Relaxed structures: P-3m1 Ho2O2Se(0001) on Fd-3m C(111)

4 cells of Ho2O2Se(0001) on 9 of C(111), with [2-1-10] along [10-1]; the film is strained by −0.4% and −0.4% in the plane and +0.4% along its normal. The learned potential PET-MAD placed the film on the substrate, for up to three pairs of terminations. DFT then relaxed up to 6 Å on each side of the interface, with the rest of the substrate held and the rest of the film rigid, and the same atoms of each slab alone.

The interface (126 C, 9 H, 24 Ho, 24 O and 12 Se atoms), relaxed in r2SCAN+rVV10:
195
Lattice="7.5494 0 0 -3.7747 6.5379 0 0 0 48" pbc="T T F"
H 1.26 0.726 6.775
H 3.776 0.726 6.775
H 6.293 0.726 6.775
H 0.002 2.905 6.775
H 2.518 2.905 6.775
H 5.035 2.905 6.775
H -1.257 5.085 6.775
H 1.26 5.085 6.775
H 3.776 5.085 6.775
C 1.259 0.726 7.875
C 3.775 0.726 7.875
C 6.292 0.726 7.875
C 0 2.905 7.875
C 2.517 2.905 7.875
C 5.033 2.905 7.875
C -1.258 5.085 7.875
C 1.259 5.085 7.875
C 3.775 5.085 7.875
C 0.001 1.452 8.359
C 2.517 1.452 8.359
C 5.034 1.452 8.359
C -1.258 3.631 8.359
C 1.259 3.631 8.359
C 3.775 3.631 8.359
C -2.516 5.811 8.359
C 0.001 5.811 8.359
C 2.517 5.811 8.359
C 0 1.452 9.901
C 2.517 1.452 9.901
C 5.033 1.452 9.901
C -1.258 3.632 9.901
C 1.258 3.632 9.901
C 3.775 3.632 9.901
C -2.516 5.811 9.901
C 0 5.811 9.901
C 2.517 5.811 9.901
C 0 0 10.414
C 2.517 0 10.414
C 5.033 0 10.414
C -1.258 2.179 10.414
C 1.259 2.179 10.414
C 3.775 2.179 10.414
C -2.516 4.358 10.414
C 0 4.358 10.414
C 2.517 4.358 10.414
C 0 0 11.951
C 2.517 0 11.951
C 5.033 0 11.951
C -1.258 2.179 11.951
C 1.258 2.179 11.951
C 3.775 2.179 11.951
C -2.517 4.359 11.951
C 0 4.359 11.951
C 2.516 4.359 11.951
C 1.258 0.726 12.465
C 3.775 0.726 12.465
C 6.291 0.726 12.465
C 0 2.906 12.465
C 2.516 2.906 12.465
C 5.033 2.906 12.465
C -1.258 5.085 12.465
C 1.258 5.085 12.465
C 3.775 5.085 12.465
C 1.258 0.726 14.006
C 3.775 0.726 14.006
C 6.291 0.726 14.006
C 0 2.906 14.006
C 2.516 2.906 14.006
C 5.033 2.906 14.006
C -1.258 5.085 14.006
C 1.258 5.085 14.006
C 3.775 5.085 14.006
C 0 1.453 14.519
C 2.517 1.453 14.519
C 5.033 1.453 14.519
C -1.258 3.632 14.519
C 1.258 3.632 14.519
C 3.775 3.632 14.519
C -2.517 5.811 14.519
C 0 5.811 14.519
C 2.517 5.811 14.519
C 0 1.453 16.06
C 2.517 1.453 16.06
C 5.033 1.453 16.06
C -1.258 3.632 16.06
C 1.258 3.632 16.06
C 3.775 3.632 16.06
C -2.517 5.811 16.06
C 0 5.811 16.06
C 2.517 5.811 16.06
C 0 0 16.574
C 2.517 0 16.574
C 5.033 0 16.574
C -1.258 2.179 16.574
C 1.258 2.179 16.574
C 3.775 2.179 16.574
C -2.517 4.359 16.574
C 0 4.359 16.574
C 2.516 4.359 16.574
C 2.52 0 18.131
C 5.036 0.001 18.114
C -1.258 2.184 18.126
C 1.262 2.179 18.131
C 3.779 2.177 18.126
C -0.001 4.357 18.113
C 2.516 4.361 18.113
C 5.033 4.355 18.125
C 3.775 6.534 18.131
C 1.259 0.725 18.618
C 3.783 0.725 18.622
C 6.289 0.729 18.617
C 0.002 2.909 18.622
C 2.523 2.912 18.617
C -1.257 5.08 18.618
C 1.257 5.085 18.597
C 3.773 5.078 18.62
C 5.033 2.905 18.671
C 3.765 0.715 20.188
C 6.303 0.714 20.184
C 0.017 2.906 20.188
C 2.502 2.9 20.184
C -1.25 5.101 20.184
C 1.26 5.087 20.185
C 3.772 5.102 20.186
C 1.257 0.725 20.331
C 5.031 2.907 20.283
C -0.008 1.46 20.631
C 2.524 1.456 20.633
C 1.262 3.631 20.635
C -2.513 5.8 20.633
C -0.001 5.813 20.637
C 2.521 5.813 20.637
C 5.035 1.405 20.712
C -1.217 3.658 20.713
C 3.73 3.658 20.712
O 5.034 1.19 22.144
O -1.03 3.764 22.144
O 3.548 3.764 22.144
Ho 1.259 5.086 22.625
O 1.258 0.728 22.886
Ho -0.551 1.772 23.09
Ho 3.068 1.772 23.089
Ho -2.516 5.176 23.089
Se 1.259 3.03 24.907
Se -0.522 6.114 24.906
Se 3.04 6.114 24.907
Se 5.033 2.906 24.981
Ho 1.258 0.727 26.876
Ho 5.033 0.727 26.898
Ho -0.629 3.996 26.898
Ho 3.146 3.996 26.898
O -0.629 1.817 27.458
O 3.146 1.817 27.458
O -2.516 5.086 27.458
O 1.259 5.086 27.458
O 1.258 0.727 29.149
O 5.033 0.727 29.149
O -0.629 3.996 29.149
O 3.146 3.996 29.149
Ho -0.629 1.817 29.717
Ho 3.146 1.817 29.717
Ho -2.516 5.086 29.717
Ho 1.259 5.086 29.717
Se 1.259 2.906 31.689
Se 5.033 2.906 31.689
Se -0.629 6.175 31.689
Se 3.146 6.175 31.689
Ho 1.258 0.727 33.66
Ho 5.033 0.727 33.66
Ho -0.629 3.996 33.66
Ho 3.146 3.996 33.66
O -0.629 1.817 34.228
O 3.146 1.817 34.228
O -2.516 5.086 34.228
O 1.259 5.086 34.228
O 1.258 0.727 35.92
O 5.033 0.727 35.92
O -0.629 3.996 35.92
O 3.146 3.996 35.92
Ho -0.633 1.815 36.506
Ho 3.142 1.815 36.506
Ho -2.52 5.084 36.506
Ho 1.255 5.084 36.506
Se 1.258 2.908 38.51
Se 5.033 2.908 38.51
Se -0.629 6.177 38.51
Se 3.146 6.177 38.51
Ho 1.257 0.726 40.513
Ho 5.032 0.726 40.513
Ho -0.63 3.995 40.513
Ho 3.145 3.995 40.513
O -0.629 1.817 41.095
O 3.146 1.817 41.095
O -2.516 5.085 41.095
O 1.259 5.085 41.095

The slab of Fd-3m C(111) alone (126 C and 9 H atoms), relaxed in r2SCAN+rVV10:
135
Lattice="7.5494 0 0 -3.7747 6.5379 0 0 0 28" pbc="T T F"
H 1.26 0.726 6.843
H 3.776 0.726 6.843
H 6.293 0.726 6.843
H 0.002 2.905 6.843
H 2.518 2.905 6.843
H 5.035 2.905 6.843
H -1.257 5.085 6.843
H 1.26 5.085 6.843
H 3.776 5.085 6.843
C 1.259 0.726 7.944
C 3.775 0.726 7.944
C 6.292 0.726 7.944
C 0 2.905 7.944
C 2.517 2.905 7.944
C 5.033 2.905 7.944
C -1.258 5.085 7.944
C 1.259 5.085 7.944
C 3.775 5.085 7.944
C 0.001 1.452 8.428
C 2.517 1.452 8.428
C 5.034 1.452 8.428
C -1.258 3.631 8.428
C 1.259 3.631 8.428
C 3.775 3.631 8.428
C -2.516 5.811 8.428
C 0.001 5.811 8.428
C 2.517 5.811 8.428
C 0 1.452 9.97
C 2.517 1.452 9.97
C 5.033 1.452 9.97
C -1.258 3.632 9.97
C 1.258 3.632 9.97
C 3.775 3.632 9.97
C -2.516 5.811 9.97
C 0 5.811 9.97
C 2.517 5.811 9.97
C 0 0 10.482
C 2.517 0 10.482
C 5.033 0 10.482
C -1.258 2.179 10.482
C 1.259 2.179 10.482
C 3.775 2.179 10.482
C -2.516 4.358 10.482
C 0 4.358 10.482
C 2.517 4.358 10.482
C 0 0 12.02
C 2.517 0 12.02
C 5.033 0 12.02
C -1.258 2.179 12.02
C 1.258 2.179 12.02
C 3.775 2.179 12.02
C -2.517 4.359 12.02
C 0 4.359 12.02
C 2.516 4.359 12.02
C 1.258 0.726 12.533
C 3.775 0.726 12.533
C 6.291 0.726 12.533
C 0 2.906 12.533
C 2.516 2.906 12.533
C 5.033 2.906 12.533
C -1.258 5.085 12.533
C 1.258 5.085 12.533
C 3.775 5.085 12.533
C 1.258 0.726 14.074
C 3.775 0.726 14.074
C 6.291 0.726 14.074
C 0 2.906 14.074
C 2.516 2.906 14.074
C 5.033 2.906 14.074
C -1.258 5.085 14.074
C 1.258 5.085 14.074
C 3.775 5.085 14.074
C 0 1.453 14.588
C 2.517 1.453 14.588
C 5.033 1.453 14.588
C -1.258 3.632 14.588
C 1.258 3.632 14.588
C 3.775 3.632 14.588
C -2.517 5.811 14.588
C 0 5.811 14.588
C 2.517 5.811 14.588
C 0 1.453 16.129
C 2.517 1.453 16.129
C 5.033 1.453 16.129
C -1.258 3.632 16.129
C 1.258 3.632 16.129
C 3.775 3.632 16.129
C -2.517 5.811 16.129
C 0 5.811 16.129
C 2.517 5.811 16.129
C 0 0 16.643
C 2.517 0 16.643
C 5.033 0 16.643
C -1.258 2.179 16.643
C 1.258 2.179 16.643
C 3.775 2.179 16.643
C -2.517 4.359 16.643
C 0 4.359 16.643
C 2.516 4.359 16.643
C 1.256 2.166 18.126
C 3.772 2.168 18.127
C 6.289 2.166 18.126
C -0.002 4.339 18.32
C 2.517 4.34 18.322
C 5.031 4.338 18.322
C -1.257 6.533 18.259
C 1.258 6.533 18.258
C 3.774 6.534 18.26
C -1.26 5.068 18.608
C 1.257 5.069 18.609
C 3.774 5.07 18.611
C 1.259 0.77 18.714
C 3.775 0.771 18.713
C 6.29 0.77 18.716
C -0.002 2.814 18.706
C 2.513 2.814 18.706
C 5.031 2.812 18.708
C 1.253 1.289 20.243
C 3.767 1.29 20.241
C 6.288 1.288 20.245
C -0.005 2.234 20.242
C 2.51 2.235 20.243
C 5.028 2.233 20.245
C -0.003 3.572 21.04
C 2.514 3.571 21.042
C 5.03 3.57 21.043
C -2.518 6.484 21.023
C -0.003 6.485 21.02
C 2.513 6.481 21.022
C -1.261 4.267 21.147
C 1.257 4.267 21.148
C 3.772 4.267 21.148
C -1.261 5.785 21.132
C 1.254 5.784 21.134
C 3.773 5.785 21.132

The strained slab of P-3m1 Ho2O2Se(0001) alone (24 Ho, 24 O and 12 Se atoms), relaxed in r2SCAN+rVV10:
60
Lattice="7.5494 0 0 -3.7747 6.5379 0 0 0 32" pbc="T T F"
O 1.253 0.722 6.695
O 5.028 0.722 6.695
O -0.634 3.991 6.695
O 3.141 3.991 6.695
Ho -0.634 1.812 7.272
Ho 3.141 1.812 7.272
Ho -2.521 5.081 7.272
Ho 1.253 5.081 7.272
Se 1.253 2.902 9.237
Se 5.028 2.902 9.237
Se -0.634 6.17 9.237
Se 3.141 6.17 9.237
Ho 1.253 0.722 11.205
Ho 5.028 0.722 11.205
Ho -0.634 3.991 11.205
Ho 3.141 3.991 11.205
O -0.634 1.812 11.769
O 3.141 1.812 11.769
O -2.521 5.081 11.769
O 1.253 5.081 11.769
O 1.253 0.722 13.461
O 5.028 0.722 13.461
O -0.634 3.991 13.461
O 3.141 3.991 13.461
Ho -0.634 1.812 14.029
Ho 3.141 1.812 14.029
Ho -2.521 5.081 14.029
Ho 1.253 5.081 14.029
Se 1.254 2.901 16
Se 5.028 2.901 16
Se -0.634 6.17 16
Se 3.141 6.17 16
Ho 1.253 0.722 17.972
Ho 5.028 0.722 17.972
Ho -0.634 3.991 17.972
Ho 3.141 3.991 17.972
O -0.634 1.812 18.54
O 3.141 1.812 18.54
O -2.521 5.081 18.54
O 1.253 5.081 18.54
O 1.253 0.722 20.232
O 5.028 0.722 20.232
O -0.634 3.991 20.232
O 3.141 3.991 20.232
Ho -0.638 1.81 20.818
Ho 3.137 1.81 20.818
Ho -2.525 5.079 20.818
Ho 1.25 5.079 20.818
Se 1.253 2.903 22.821
Se 5.028 2.903 22.821
Se -0.634 6.172 22.821
Se 3.14 6.172 22.821
Ho 1.252 0.721 24.825
Ho 5.027 0.721 24.825
Ho -0.635 3.99 24.825
Ho 3.14 3.99 24.825
O -0.634 1.812 25.406
O 3.141 1.812 25.406
O -2.521 5.081 25.406
O 1.254 5.081 25.406
